Relaxed structures from a DFT study of CH3 adsorbed on Al-terminated θ-CuAl2(001) precovered with 4.1 CH3 per nm²

They can include metastable forms and reference structures, such as a clean host or a free molecule. Learned potentials proposed many of the starting structures, and made any amorphous part.

A slab (Al64C7Cu24H21), relaxed in rev-vdW-DF2 with the first 48 atoms held:
116
Lattice="12.0884 0 0 0 12.0884 0 0 0 22.5" pbc="T T F"
Al 3.979 0.957 6
Al 10.023 0.957 6
Al 0.957 2.065 6
Al 7.001 2.065 6
Al 5.088 3.979 6
Al 11.132 3.979 6
Al 2.065 5.088 6
Al 8.11 5.088 6
Al 3.979 7.001 6
Al 10.023 7.001 6
Al 0.957 8.11 6
Al 7.001 8.11 6
Al 5.088 10.023 6
Al 11.132 10.023 6
Al 2.065 11.132 6
Al 8.11 11.132 6
Cu 0 0 7.218
Cu 6.044 0 7.218
Cu 3.022 3.022 7.218
Cu 9.066 3.022 7.218
Cu 0 6.044 7.218
Cu 6.044 6.044 7.218
Cu 3.022 9.066 7.218
Cu 9.066 9.066 7.218
Al 2.065 0.957 8.435
Al 8.11 0.957 8.435
Al 5.088 2.065 8.435
Al 11.132 2.065 8.435
Al 0.957 3.979 8.435
Al 7.001 3.979 8.435
Al 3.979 5.088 8.435
Al 10.023 5.088 8.435
Al 2.065 7.001 8.435
Al 8.11 7.001 8.435
Al 5.088 8.11 8.435
Al 11.132 8.11 8.435
Al 0.957 10.023 8.435
Al 7.001 10.023 8.435
Al 3.979 11.132 8.435
Al 10.023 11.132 8.435
Cu 0 0 9.653
Cu 6.044 0 9.653
Cu 3.022 3.022 9.653
Cu 9.066 3.022 9.653
Cu 0 6.044 9.653
Cu 6.044 6.044 9.653
Cu 3.022 9.066 9.653
Cu 9.066 9.066 9.653
Al 3.937 0.926 10.75
Al 8.168 5.128 10.734
Al 9.981 0.914 10.75
Al 2.083 5.115 10.764
Al 3.987 7.02 10.806
Al 10.066 7.05 10.826
Al 7 8.132 10.785
Al 5.104 10.03 10.792
Al 2.038 11.095 10.818
Al 0.963 2.049 10.865
Al 7.017 2.058 10.873
Al 5.07 3.99 10.864
Al 11.123 3.996 10.866
Al 0.956 8.119 10.909
Al 11.156 10.001 10.886
Al 8.077 11.086 10.858
Cu 3.02 3.014 12.129
Cu 9.066 3.035 12.117
Cu 5.982 6.056 12.127
Cu 3.034 9.079 12.142
Cu 9.062 9.066 12.146
Cu 12.052 6.078 12.177
Cu 0.049 12.054 12.167
Cu 6.127 12.082 12.165
Al 5.107 2.08 13.035
Al 11.134 2.063 13.041
Al 0.932 3.964 13.038
Al 6.983 3.984 13.02
Al 2.305 6.781 13.015
Al 8.168 6.78 12.983
Al 5.303 8.329 13.018
Al 3.927 11.357 12.992
Al 9.853 11.356 12.99
Al 10.656 7.67 13.516
Al 1.432 10.467 13.512
Al 1.929 1.227 13.588
Al 7.968 1.209 13.59
Al 10.154 4.821 13.586
Al 4.157 4.851 13.595
Al 7.233 10.216 13.584
C 10.78 8.038 15.462
C 1.304 10.096 15.457
C 1.791 1.536 15.561
C 7.781 1.574 15.551
C 10.311 4.508 15.557
C 4.369 4.707 15.576
C 7.393 10.198 15.574
H 1.299 9.019 15.672
H 10.77 9.114 15.68
H 1.823 2.606 15.817
H 7.742 2.651 15.775
H 10.328 3.438 15.814
H 4.934 3.827 15.916
H 4.887 5.609 15.943
H 9.888 7.591 15.928
H 11.668 7.59 15.929
H 7.507 9.148 15.89
H 2.203 10.529 15.921
H 0.423 10.553 15.93
H 0.857 1.118 15.971
H 6.87 1.108 15.957
H 3.374 4.68 16.049
H 11.227 4.968 15.96
H 6.466 10.585 16.03
H 8.24 10.771 15.976
H 2.633 1.041 16.073
H 8.643 1.15 16.091
H 9.451 4.966 16.075

A slab (Al64C7Cu24H21), relaxed in rev-vdW-DF2 with the first 48 atoms held:
116
Lattice="12.0884 0 0 0 12.0884 0 0 0 22.5" pbc="T T F"
Al 3.979 0.957 6
Al 10.023 0.957 6
Al 0.957 2.065 6
Al 7.001 2.065 6
Al 5.088 3.979 6
Al 11.132 3.979 6
Al 2.065 5.088 6
Al 8.11 5.088 6
Al 3.979 7.001 6
Al 10.023 7.001 6
Al 0.957 8.11 6
Al 7.001 8.11 6
Al 5.088 10.023 6
Al 11.132 10.023 6
Al 2.065 11.132 6
Al 8.11 11.132 6
Cu 0 0 7.218
Cu 6.044 0 7.218
Cu 3.022 3.022 7.218
Cu 9.066 3.022 7.218
Cu 0 6.044 7.218
Cu 6.044 6.044 7.218
Cu 3.022 9.066 7.218
Cu 9.066 9.066 7.218
Al 2.065 0.957 8.435
Al 8.11 0.957 8.435
Al 5.088 2.065 8.435
Al 11.132 2.065 8.435
Al 0.957 3.979 8.435
Al 7.001 3.979 8.435
Al 3.979 5.088 8.435
Al 10.023 5.088 8.435
Al 2.065 7.001 8.435
Al 8.11 7.001 8.435
Al 5.088 8.11 8.435
Al 11.132 8.11 8.435
Al 0.957 10.023 8.435
Al 7.001 10.023 8.435
Al 3.979 11.132 8.435
Al 10.023 11.132 8.435
Cu 0 0 9.653
Cu 6.044 0 9.653
Cu 3.022 3.022 9.653
Cu 9.066 3.022 9.653
Cu 0 6.044 9.653
Cu 6.044 6.044 9.653
Cu 3.022 9.066 9.653
Cu 9.066 9.066 9.653
Al 8.15 5.123 10.745
Al 3.959 0.92 10.775
Al 9.982 0.92 10.751
Al 0.909 2.109 10.773
Al 2.098 5.12 10.76
Al 4.001 7.041 10.826
Al 10.054 7.046 10.822
Al 5.13 9.977 10.823
Al 2.043 11.075 10.835
Al 8.089 11.079 10.825
Al 7.027 2.052 10.872
Al 5.104 3.992 10.853
Al 11.094 4.021 10.904
Al 0.94 8.115 10.878
Al 6.995 8.12 10.874
Al 11.151 9.985 10.857
Cu 9.083 3.013 12.122
Cu 3.06 3.07 12.096
Cu 3.023 9.053 12.146
Cu 9.07 9.063 12.137
Cu 0.045 12.032 12.123
Cu 12.028 6.044 12.168
Cu 5.979 6.073 12.158
Cu 6.134 12.067 12.161
Al 2.123 1.029 13.049
Al 5.147 2.101 13.019
Al 7.013 3.988 13.043
Al 2.152 6.742 12.988
Al 8.201 6.761 12.984
Al 4.017 11.224 13.008
Al 9.94 11.371 12.974
Al 11.18 2.045 13.053
Al 0.965 3.914 13.071
Al 4.622 7.665 13.516
Al 10.688 7.676 13.494
Al 1.432 10.469 13.53
Al 7.47 10.455 13.512
Al 8.012 1.222 13.582
Al 4.119 4.826 13.589
Al 10.131 4.825 13.579
C 10.839 8.061 15.435
C 10.325 4.51 15.546
C 4.754 8.02 15.466
C 7.38 10.073 15.459
C 1.314 10.2 15.492
C 7.816 1.534 15.551
C 4.264 4.477 15.556
H 10.827 9.138 15.649
H 7.367 8.994 15.666
H 4.782 9.094 15.695
H 7.802 2.603 15.81
H 4.193 3.403 15.789
H 10.347 3.441 15.805
H 1.33 9.139 15.774
H 6.887 1.082 15.934
H 11.247 4.972 15.934
H 5.628 7.54 15.932
H 3.848 7.599 15.93
H 9.956 7.613 15.919
H 11.736 7.621 15.893
H 8.292 10.493 15.912
H 0.419 10.666 15.931
H 2.201 10.68 15.936
H 5.215 4.849 15.968
H 6.513 10.536 15.952
H 8.66 1.066 16.084
H 3.445 4.994 16.082
H 9.473 4.97 16.074

A slab (Al64C7Cu24H21), relaxed in rev-vdW-DF2 with the first 48 atoms held:
116
Lattice="12.0884 0 0 0 12.0884 0 0 0 22.5" pbc="T T F"
Al 3.979 0.957 6
Al 10.023 0.957 6
Al 0.957 2.065 6
Al 7.001 2.065 6
Al 5.088 3.979 6
Al 11.132 3.979 6
Al 2.065 5.088 6
Al 8.11 5.088 6
Al 3.979 7.001 6
Al 10.023 7.001 6
Al 0.957 8.11 6
Al 7.001 8.11 6
Al 5.088 10.023 6
Al 11.132 10.023 6
Al 2.065 11.132 6
Al 8.11 11.132 6
Cu 0 0 7.218
Cu 6.044 0 7.218
Cu 3.022 3.022 7.218
Cu 9.066 3.022 7.218
Cu 0 6.044 7.218
Cu 6.044 6.044 7.218
Cu 3.022 9.066 7.218
Cu 9.066 9.066 7.218
Al 2.065 0.957 8.435
Al 8.11 0.957 8.435
Al 5.088 2.065 8.435
Al 11.132 2.065 8.435
Al 0.957 3.979 8.435
Al 7.001 3.979 8.435
Al 3.979 5.088 8.435
Al 10.023 5.088 8.435
Al 2.065 7.001 8.435
Al 8.11 7.001 8.435
Al 5.088 8.11 8.435
Al 11.132 8.11 8.435
Al 0.957 10.023 8.435
Al 7.001 10.023 8.435
Al 3.979 11.132 8.435
Al 10.023 11.132 8.435
Cu 0 0 9.653
Cu 6.044 0 9.653
Cu 3.022 3.022 9.653
Cu 9.066 3.022 9.653
Cu 0 6.044 9.653
Cu 6.044 6.044 9.653
Cu 3.022 9.066 9.653
Cu 9.066 9.066 9.653
Al 9.957 0.904 10.743
Al 8.165 5.138 10.726
Al 3.951 0.939 10.751
Al 5.073 3.989 10.823
Al 0.987 8.07 10.825
Al 6.991 8.125 10.805
Al 5.076 10.043 10.817
Al 11.145 9.982 10.78
Al 2.063 11.139 10.793
Al 7.019 2.042 10.875
Al 0.97 2.06 10.866
Al 11.111 4.012 10.889
Al 2.089 5.131 10.852
Al 3.959 7.011 10.883
Al 10.071 7.036 10.866
Al 8.064 11.081 10.872
Cu 0.017 0.001 12.112
Cu 9.066 3.011 12.109
Cu 5.982 6.059 12.145
Cu 3.001 9.081 12.142
Cu 9.074 9.058 12.138
Cu 3.021 3.032 12.151
Cu 12.056 6.069 12.203
Cu 6.102 12.048 12.167
Al 5.115 2.005 13.034
Al 11.101 2.032 13.044
Al 0.887 3.912 13.027
Al 7.048 3.981 13.022
Al 8.255 6.786 12.978
Al 5.276 8.348 13.013
Al 0.729 9.936 12.998
Al 9.881 11.313 12.995
Al 3.787 11.355 13.02
Al 1.607 7.44 13.498
Al 7.993 1.149 13.571
Al 1.859 1.154 13.581
Al 4.433 4.6 13.56
Al 10.157 4.846 13.583
Al 10.85 7.965 13.588
Al 7.236 10.183 13.57
C 2.036 7.257 15.426
C 7.749 1.565 15.517
C 10.348 4.509 15.548
C 4.231 4.729 15.531
C 1.674 1.294 15.565
H 3.118 7.279 15.614
C 10.547 8.011 15.564
C 7.368 10.197 15.562
H 7.744 2.646 15.725
H 10.258 3.44 15.796
H 6.81 1.139 15.906
H 0.873 1.966 15.905
H 3.185 4.656 15.86
H 11.322 4.862 15.924
H 4.66 5.658 15.936
H 1.62 6.345 15.878
H 9.532 7.702 15.854
H 1.588 8.126 15.934
H 10.693 9.051 15.903
H 7.397 9.15 15.905
H 1.483 0.291 15.98
H 2.626 1.654 15.99
H 4.783 3.882 15.969
H 6.467 10.666 15.99
H 8.251 10.714 15.965
H 8.578 1.118 16.09
H 9.562 5.052 16.097
H 11.266 7.377 16.104

A slab (Al64C7Cu24H21), relaxed in rev-vdW-DF2 with the first 48 atoms held:
116
Lattice="12.0884 0 0 0 12.0884 0 0 0 22.5" pbc="T T F"
Al 3.979 0.957 6
Al 10.023 0.957 6
Al 0.957 2.065 6
Al 7.001 2.065 6
Al 5.088 3.979 6
Al 11.132 3.979 6
Al 2.065 5.088 6
Al 8.11 5.088 6
Al 3.979 7.001 6
Al 10.023 7.001 6
Al 0.957 8.11 6
Al 7.001 8.11 6
Al 5.088 10.023 6
Al 11.132 10.023 6
Al 2.065 11.132 6
Al 8.11 11.132 6
Cu 0 0 7.218
Cu 6.044 0 7.218
Cu 3.022 3.022 7.218
Cu 9.066 3.022 7.218
Cu 0 6.044 7.218
Cu 6.044 6.044 7.218
Cu 3.022 9.066 7.218
Cu 9.066 9.066 7.218
Al 2.065 0.957 8.435
Al 8.11 0.957 8.435
Al 5.088 2.065 8.435
Al 11.132 2.065 8.435
Al 0.957 3.979 8.435
Al 7.001 3.979 8.435
Al 3.979 5.088 8.435
Al 10.023 5.088 8.435
Al 2.065 7.001 8.435
Al 8.11 7.001 8.435
Al 5.088 8.11 8.435
Al 11.132 8.11 8.435
Al 0.957 10.023 8.435
Al 7.001 10.023 8.435
Al 3.979 11.132 8.435
Al 10.023 11.132 8.435
Cu 0 0 9.653
Cu 6.044 0 9.653
Cu 3.022 3.022 9.653
Cu 9.066 3.022 9.653
Cu 0 6.044 9.653
Cu 6.044 6.044 9.653
Cu 3.022 9.066 9.653
Cu 9.066 9.066 9.653
Al 9.956 0.903 10.742
Al 8.165 5.138 10.726
Al 3.951 0.94 10.751
Al 5.072 3.989 10.823
Al 0.987 8.069 10.826
Al 6.991 8.125 10.804
Al 5.076 10.043 10.817
Al 11.145 9.982 10.779
Al 2.063 11.139 10.793
Al 7.019 2.042 10.875
Al 0.969 2.061 10.866
Al 11.111 4.012 10.889
Al 2.089 5.131 10.852
Al 3.959 7.011 10.884
Al 10.071 7.036 10.866
Al 8.064 11.08 10.872
Cu 0.016 0.001 12.112
Cu 9.065 3.011 12.109
Cu 5.981 6.059 12.145
Cu 3.001 9.082 12.143
Cu 9.075 9.058 12.137
Cu 3.02 3.032 12.151
Cu 12.057 6.069 12.204
Cu 6.102 12.048 12.167
Al 5.113 2.004 13.036
Al 11.1 2.032 13.043
Al 0.887 3.912 13.028
Al 7.047 3.98 13.021
Al 8.255 6.786 12.978
Al 5.277 8.348 13.013
Al 0.727 9.936 12.997
Al 9.881 11.313 12.995
Al 3.788 11.356 13.02
Al 1.607 7.441 13.5
Al 1.857 1.153 13.58
Al 7.994 1.15 13.571
Al 4.433 4.6 13.559
Al 10.156 4.846 13.583
Al 10.85 7.964 13.588
Al 7.237 10.183 13.57
C 2.038 7.262 15.427
C 7.752 1.566 15.518
C 10.343 4.506 15.547
C 4.229 4.73 15.531
C 1.669 1.289 15.564
H 3.12 7.281 15.614
C 10.545 8.009 15.564
C 7.371 10.198 15.563
H 7.721 2.647 15.724
H 10.259 3.436 15.793
H 6.827 1.118 15.913
H 0.847 1.936 15.905
H 3.183 4.661 15.859
H 11.312 4.865 15.927
H 4.661 5.658 15.935
H 1.62 6.353 15.883
H 9.534 7.686 15.853
H 1.593 8.133 15.934
H 10.676 9.051 15.902
H 7.42 9.151 15.904
H 1.509 0.28 15.98
H 2.609 1.68 15.99
H 4.779 3.882 15.969
H 6.46 10.647 15.991
H 8.243 10.731 15.966
H 8.596 1.141 16.086
H 9.55 5.042 16.094
H 11.271 7.385 16.105

A slab (Al64C6Cu24H18), relaxed in rev-vdW-DF2 with the first 48 atoms held:
112
Lattice="12.0884 0 0 0 12.0884 0 0 0 22.5" pbc="T T F"
Al 3.979 0.957 6
Al 10.023 0.957 6
Al 0.957 2.065 6
Al 7.001 2.065 6
Al 5.088 3.979 6
Al 11.132 3.979 6
Al 2.065 5.088 6
Al 8.11 5.088 6
Al 3.979 7.001 6
Al 10.023 7.001 6
Al 0.957 8.11 6
Al 7.001 8.11 6
Al 5.088 10.023 6
Al 11.132 10.023 6
Al 2.065 11.132 6
Al 8.11 11.132 6
Cu 0 0 7.218
Cu 6.044 0 7.218
Cu 3.022 3.022 7.218
Cu 9.066 3.022 7.218
Cu 0 6.044 7.218
Cu 6.044 6.044 7.218
Cu 3.022 9.066 7.218
Cu 9.066 9.066 7.218
Al 2.065 0.957 8.435
Al 8.11 0.957 8.435
Al 5.088 2.065 8.435
Al 11.132 2.065 8.435
Al 0.957 3.979 8.435
Al 7.001 3.979 8.435
Al 3.979 5.088 8.435
Al 10.023 5.088 8.435
Al 2.065 7.001 8.435
Al 8.11 7.001 8.435
Al 5.088 8.11 8.435
Al 11.132 8.11 8.435
Al 0.957 10.023 8.435
Al 7.001 10.023 8.435
Al 3.979 11.132 8.435
Al 10.023 11.132 8.435
Cu 0 0 9.653
Cu 6.044 0 9.653
Cu 3.022 3.022 9.653
Cu 9.066 3.022 9.653
Cu 0 6.044 9.653
Cu 6.044 6.044 9.653
Cu 3.022 9.066 9.653
Cu 9.066 9.066 9.653
Al 9.963 0.916 10.748
Al 8.153 5.131 10.747
Al 3.971 0.928 10.796
Al 0.921 2.107 10.779
Al 2.106 5.118 10.762
Al 4.008 7.032 10.824
Al 0.945 8.09 10.792
Al 11.132 9.987 10.774
Al 2.059 11.099 10.845
Al 8.069 11.079 10.831
Al 7.026 2.046 10.87
Al 5.103 3.997 10.851
Al 11.088 4.018 10.908
Al 10.062 7.047 10.866
Al 6.987 8.121 10.886
Al 5.114 9.99 10.865
Cu 9.084 3.001 12.125
Cu 3.056 3.061 12.104
Cu 3.016 9.036 12.145
Cu 9.067 9.06 12.148
Cu 0.019 12.05 12.098
Cu 12.013 6.038 12.178
Cu 5.994 6.084 12.167
Cu 6.092 12.055 12.179
Al 11.189 2.043 13.042
Al 5.155 2.114 13.021
Al 2.116 6.769 13.004
Al 8.271 6.781 12.995
Al 0.722 9.775 13.006
Al 9.951 11.34 12.986
Al 2.07 0.988 13.096
Al 0.967 3.925 13.068
Al 7.036 4.01 13.053
Al 3.896 11.199 13.07
Al 4.608 7.66 13.526
Al 7.467 10.453 13.52
Al 7.995 1.217 13.58
Al 4.124 4.825 13.585
Al 10.15 4.843 13.587
Al 10.887 7.899 13.593
C 10.348 4.474 15.545
C 4.761 7.992 15.478
C 7.357 10.088 15.467
C 7.824 1.532 15.551
C 4.25 4.48 15.554
C 10.725 7.934 15.584
H 7.376 9.011 15.687
H 4.762 9.063 15.72
H 7.795 2.602 15.807
H 4.208 3.405 15.787
H 10.375 3.397 15.769
H 11.267 4.929 15.947
H 5.655 7.532 15.924
H 10.617 8.987 15.892
H 6.466 10.528 15.938
H 8.246 10.542 15.933
H 6.912 1.062 15.951
H 5.182 4.882 15.982
H 9.872 7.37 15.988
H 3.875 7.539 15.95
H 11.647 7.542 16.044
H 8.687 1.083 16.072
H 9.493 4.91 16.087
H 3.406 4.971 16.068
